Relaxed structures from a DFT study of MoH2Cp adsorbed on Mo/Si-terminated tetragonal MoSi2(110)

They can include metastable forms and reference structures, such as a clean host or a free molecule. Learned potentials proposed many of the starting structures, and made any amorphous part.

A slab (C5H7Mo29Si56), relaxed in rev-vdW-DF2 with the first 42 atoms held:
97
Lattice="12.0174 0 0 -6.0044 10.4182 0 0 0 25" pbc="T T F"
Si 10.746 0.245 6
Mo 8.155 0.744 6
Si 5.564 1.243 6
Si 3.021 1.733 6
Mo 0.43 2.232 6
Si 9.857 2.732 6
Si 7.314 3.222 6
Mo 4.723 3.721 6
Si 2.132 4.22 6
Si -0.411 4.71 6
Mo -3.002 5.209 6
Si 6.424 5.708 6
Si 3.881 6.198 6
Mo 1.29 6.697 6
Si -1.301 7.197 6
Si -3.844 7.686 6
Mo 5.583 8.186 6
Si 2.992 8.685 6
Si 0.449 9.175 6
Mo -2.142 9.674 6
Si -4.733 10.173 6
Mo 0 0 8.274
Si 9.426 0.499 8.274
Si 6.884 0.989 8.274
Mo 4.293 1.488 8.274
Si 1.702 1.988 8.274
Si -0.841 2.477 8.274
Mo 8.585 2.977 8.274
Si 5.994 3.476 8.274
Si 3.451 3.966 8.274
Mo 0.86 4.465 8.274
Si -1.731 4.964 8.274
Si 7.744 5.454 8.274
Mo 5.153 5.953 8.274
Si 2.562 6.452 8.274
Si 0.019 6.942 8.274
Mo -2.572 7.441 8.274
Si 6.854 7.941 8.274
Si 4.312 8.431 8.274
Mo 1.721 8.93 8.274
Si -0.871 9.429 8.274
Si -3.413 9.919 8.274
Mo 8.154 0.74 10.522
Si 5.563 1.254 10.536
Mo 0.428 2.215 10.499
Si 7.315 3.236 10.548
Mo 4.728 3.737 10.483
Si 2.141 4.204 10.541
Mo -2.997 5.225 10.53
Si 3.883 6.203 10.545
Mo 5.577 8.183 10.52
Si 10.736 0.243 10.57
Si 3.014 1.741 10.551
Si 9.857 2.723 10.562
Si -0.413 4.687 10.558
Si 6.429 5.712 10.559
Mo 1.293 6.709 10.557
Si -1.295 7.202 10.61
Si -3.84 7.689 10.592
Si 2.989 8.694 10.57
Si 0.443 9.173 10.632
Mo -2.144 9.663 10.556
Si -4.73 10.166 10.569
Mo 4.296 1.558 12.677
Mo 8.572 2.98 12.698
Mo 0.89 4.383 12.682
Mo 5.148 5.964 12.698
Mo 6.002 10.401 12.705
Si 6.875 1.096 12.767
Si 1.679 1.94 12.813
Si -0.814 2.441 12.823
Si 5.973 3.515 12.791
Si 3.479 3.965 12.798
Si -1.766 4.893 12.834
Si 7.753 5.458 12.812
Si 2.596 6.331 12.782
Mo -2.539 7.418 12.824
Si 6.818 7.942 12.82
Si 4.301 8.457 12.829
Si 9.382 0.514 12.863
Si -0.015 6.667 12.864
Mo 1.671 8.955 12.876
Si -0.986 9.636 12.949
Si -3.432 9.943 12.864
H 1.717 7.85 14.403
H 1.05 9.683 14.528
Mo -0.112 8.229 14.685
H -3.075 7.197 14.94
C -2.131 7.515 15.444
H -1.077 5.545 15.773
H -2.505 9.703 15.86
C -1.145 6.61 15.984
C -1.905 8.813 16.034
C -0.32 7.355 16.873
C -0.786 8.698 16.904
H 0.54 6.967 17.415
H -0.338 9.513 17.469

A slab (C5H7Mo29Si56), relaxed in rev-vdW-DF2 with the first 42 atoms held:
97
Lattice="12.0174 0 0 -6.0044 10.4182 0 0 0 25" pbc="T T F"
Si 10.746 0.245 6
Mo 8.155 0.744 6
Si 5.564 1.243 6
Si 3.021 1.733 6
Mo 0.43 2.232 6
Si 9.857 2.732 6
Si 7.314 3.222 6
Mo 4.723 3.721 6
Si 2.132 4.22 6
Si -0.411 4.71 6
Mo -3.002 5.209 6
Si 6.424 5.708 6
Si 3.881 6.198 6
Mo 1.29 6.697 6
Si -1.301 7.197 6
Si -3.844 7.686 6
Mo 5.583 8.186 6
Si 2.992 8.685 6
Si 0.449 9.175 6
Mo -2.142 9.674 6
Si -4.733 10.173 6
Mo 0 0 8.274
Si 9.426 0.499 8.274
Si 6.884 0.989 8.274
Mo 4.293 1.488 8.274
Si 1.702 1.988 8.274
Si -0.841 2.477 8.274
Mo 8.585 2.977 8.274
Si 5.994 3.476 8.274
Si 3.451 3.966 8.274
Mo 0.86 4.465 8.274
Si -1.731 4.964 8.274
Si 7.744 5.454 8.274
Mo 5.153 5.953 8.274
Si 2.562 6.452 8.274
Si 0.019 6.942 8.274
Mo -2.572 7.441 8.274
Si 6.854 7.941 8.274
Si 4.312 8.431 8.274
Mo 1.721 8.93 8.274
Si -0.871 9.429 8.274
Si -3.413 9.919 8.274
Mo 8.158 0.757 10.505
Mo 0.43 2.235 10.52
Mo -3.001 5.207 10.509
Mo 1.286 6.689 10.542
Mo 5.585 8.179 10.518
Mo -2.143 9.659 10.503
Si 10.746 0.253 10.563
Si 5.568 1.238 10.554
Si 3.02 1.722 10.555
Si 9.86 2.733 10.562
Si 7.308 3.227 10.576
Mo 4.721 3.731 10.555
Si 2.137 4.217 10.614
Si -0.411 4.702 10.57
Si 6.431 5.705 10.573
Si 3.885 6.194 10.603
Si -1.308 7.189 10.553
Si -3.848 7.683 10.566
Si 2.992 8.703 10.553
Si 0.442 9.184 10.561
Si -4.732 10.163 10.557
Mo 4.302 1.438 12.691
Mo 8.598 2.995 12.712
Mo -2.578 7.422 12.714
Mo 1.712 8.984 12.705
Mo -5.997 10.412 12.705
Si 9.401 0.522 12.819
Si 6.905 1.03 12.813
Si 1.688 1.95 12.809
Si -0.81 2.486 12.828
Mo 0.874 4.449 12.805
Si -1.732 4.941 12.809
Si 7.748 5.462 12.815
Mo 5.111 6.003 12.804
Si 2.553 6.63 12.793
Si -0.005 7.004 12.787
Si 6.825 7.925 12.829
Si 4.338 8.495 12.798
Si -0.896 9.412 12.828
Si -3.395 9.899 12.805
Si 5.996 3.465 12.871
Si 3.492 3.789 12.937
H 1.091 5.147 14.569
H 4.395 6.271 14.591
Mo 2.904 5.215 14.804
H 4.084 2.427 15.494
C 3.673 3.314 15.974
H 1.482 2.852 16.084
C 2.304 3.529 16.299
H 5.49 4.581 16.292
C 4.42 4.441 16.412
C 2.205 4.798 16.958
C 3.513 5.363 17.028
H 1.29 5.255 17.327
H 3.774 6.326 17.459

A slab (C5H7Mo29Si56), relaxed in rev-vdW-DF2 with the first 42 atoms held:
97
Lattice="12.0174 0 0 -6.0044 10.4182 0 0 0 25" pbc="T T F"
Si 10.746 0.245 6
Mo 8.155 0.744 6
Si 5.564 1.243 6
Si 3.021 1.733 6
Mo 0.43 2.232 6
Si 9.857 2.732 6
Si 7.314 3.222 6
Mo 4.723 3.721 6
Si 2.132 4.22 6
Si -0.411 4.71 6
Mo -3.002 5.209 6
Si 6.424 5.708 6
Si 3.881 6.198 6
Mo 1.29 6.697 6
Si -1.301 7.197 6
Si -3.844 7.686 6
Mo 5.583 8.186 6
Si 2.992 8.685 6
Si 0.449 9.175 6
Mo -2.142 9.674 6
Si -4.733 10.173 6
Mo 0 0 8.274
Si 9.426 0.499 8.274
Si 6.884 0.989 8.274
Mo 4.293 1.488 8.274
Si 1.702 1.988 8.274
Si -0.841 2.477 8.274
Mo 8.585 2.977 8.274
Si 5.994 3.476 8.274
Si 3.451 3.966 8.274
Mo 0.86 4.465 8.274
Si -1.731 4.964 8.274
Si 7.744 5.454 8.274
Mo 5.153 5.953 8.274
Si 2.562 6.452 8.274
Si 0.019 6.942 8.274
Mo -2.572 7.441 8.274
Si 6.854 7.941 8.274
Si 4.312 8.431 8.274
Mo 1.721 8.93 8.274
Si -0.871 9.429 8.274
Si -3.413 9.919 8.274
Mo 8.159 0.754 10.521
Mo 0.436 2.242 10.549
Mo 4.722 3.72 10.519
Mo 9.013 5.206 10.544
Mo 1.287 6.694 10.525
Mo 5.579 8.168 10.503
Mo -2.138 9.69 10.495
Si -4.723 10.16 10.548
Si 10.745 0.223 10.552
Si 5.565 1.248 10.563
Si 3.017 1.74 10.571
Si 9.859 2.74 10.598
Si 7.323 3.225 10.588
Si 2.132 4.225 10.559
Si -0.424 4.712 10.595
Si 6.429 5.702 10.576
Si 3.874 6.194 10.568
Si -1.302 7.208 10.551
Si -3.848 7.694 10.555
Si 2.989 8.678 10.563
Si 0.449 9.188 10.554
Mo 4.293 1.507 12.715
Mo 5.136 5.934 12.714
Mo -2.578 7.499 12.689
Mo 1.708 8.94 12.705
Mo 6.033 10.343 12.687
Si 9.398 0.449 12.812
Si 6.896 1.014 12.81
Si -0.856 2.247 12.816
Mo 8.626 2.958 12.788
Si 5.982 3.477 12.816
Si 3.44 3.988 12.812
Mo 0.82 4.488 12.808
Si 2.52 6.461 12.841
Si 0.022 7.009 12.803
Si 6.834 7.883 12.811
Si 4.333 8.411 12.814
Si -0.894 9.451 12.799
Si -3.391 9.952 12.805
Si 1.674 1.933 12.872
Si 7.75 5.469 12.883
Si -1.802 5.14 12.955
H 0.812 4.513 14.699
H -1.545 5.282 14.732
Mo -0.839 3.704 14.752
H 8.366 2.505 15.496
H 10.515 0.858 15.604
C 9.345 2.753 15.912
C 10.474 1.873 15.993
C 9.693 3.963 16.578
C -0.516 2.536 16.732
H 9.054 4.837 16.679
H 0.466 2.132 16.965
C -0.996 3.835 17.082
H -0.446 4.597 17.628

A slab (C5H7Mo29Si56), relaxed in rev-vdW-DF2 with the first 42 atoms held:
97
Lattice="12.0174 0 0 -6.0044 10.4182 0 0 0 25" pbc="T T F"
Si 10.746 0.245 6
Mo 8.155 0.744 6
Si 5.564 1.243 6
Si 3.021 1.733 6
Mo 0.43 2.232 6
Si 9.857 2.732 6
Si 7.314 3.222 6
Mo 4.723 3.721 6
Si 2.132 4.22 6
Si -0.411 4.71 6
Mo -3.002 5.209 6
Si 6.424 5.708 6
Si 3.881 6.198 6
Mo 1.29 6.697 6
Si -1.301 7.197 6
Si -3.844 7.686 6
Mo 5.583 8.186 6
Si 2.992 8.685 6
Si 0.449 9.175 6
Mo -2.142 9.674 6
Si -4.733 10.173 6
Mo 0 0 8.274
Si 9.426 0.499 8.274
Si 6.884 0.989 8.274
Mo 4.293 1.488 8.274
Si 1.702 1.988 8.274
Si -0.841 2.477 8.274
Mo 8.585 2.977 8.274
Si 5.994 3.476 8.274
Si 3.451 3.966 8.274
Mo 0.86 4.465 8.274
Si -1.731 4.964 8.274
Si 7.744 5.454 8.274
Mo 5.153 5.953 8.274
Si 2.562 6.452 8.274
Si 0.019 6.942 8.274
Mo -2.572 7.441 8.274
Si 6.854 7.941 8.274
Si 4.312 8.431 8.274
Mo 1.721 8.93 8.274
Si -0.871 9.429 8.274
Si -3.413 9.919 8.274
Mo 8.155 0.742 10.509
Mo 0.426 2.224 10.542
Mo 4.724 3.714 10.518
Mo 9.014 5.194 10.503
Mo 1.294 6.71 10.505
Mo 5.583 8.189 10.52
Si 10.745 0.238 10.57
Si 5.57 1.241 10.573
Si 3.025 1.729 10.604
Si 9.85 2.724 10.554
Si 7.309 3.218 10.566
Si 2.132 4.238 10.552
Si -0.418 4.719 10.561
Si 6.425 5.699 10.557
Si 3.882 6.207 10.563
Si -1.296 7.191 10.553
Si -3.845 7.675 10.555
Si 2.995 8.686 10.562
Si 0.443 9.18 10.576
Mo -2.144 9.685 10.555
Si -4.727 10.17 10.614
Mo 8.578 2.957 12.715
Mo 0.853 4.519 12.705
Mo 5.159 5.947 12.705
Mo -2.562 7.391 12.69
Mo 1.733 8.948 12.712
Si 9.424 0.476 12.809
Si 6.886 0.998 12.815
Mo 4.25 1.538 12.805
Si 1.691 2.164 12.793
Si -0.864 2.536 12.79
Si 5.964 3.46 12.828
Si 3.476 4.032 12.796
Si -1.756 4.945 12.829
Si 7.762 5.435 12.805
Si 2.536 6.475 12.819
Si 0.04 6.983 12.813
Si 6.839 7.904 12.81
Si 4.342 8.438 12.827
Mo -5.992 10.402 12.803
Si -0.871 9.415 12.871
Si -3.375 9.74 12.938
H 0.243 0.667 14.572
H 3.528 1.83 14.594
Mo 2.057 0.753 14.805
H -3.078 8.272 15.481
C -3.336 9.212 15.965
H -1.359 10.257 16.105
H 6.47 9.022 16.259
C -2.425 10.251 16.311
C -4.636 9.597 16.394
C 1.473 0.462 17.022
C 2.839 0.865 16.975
H 0.649 1.034 17.442
H 3.244 1.796 17.362
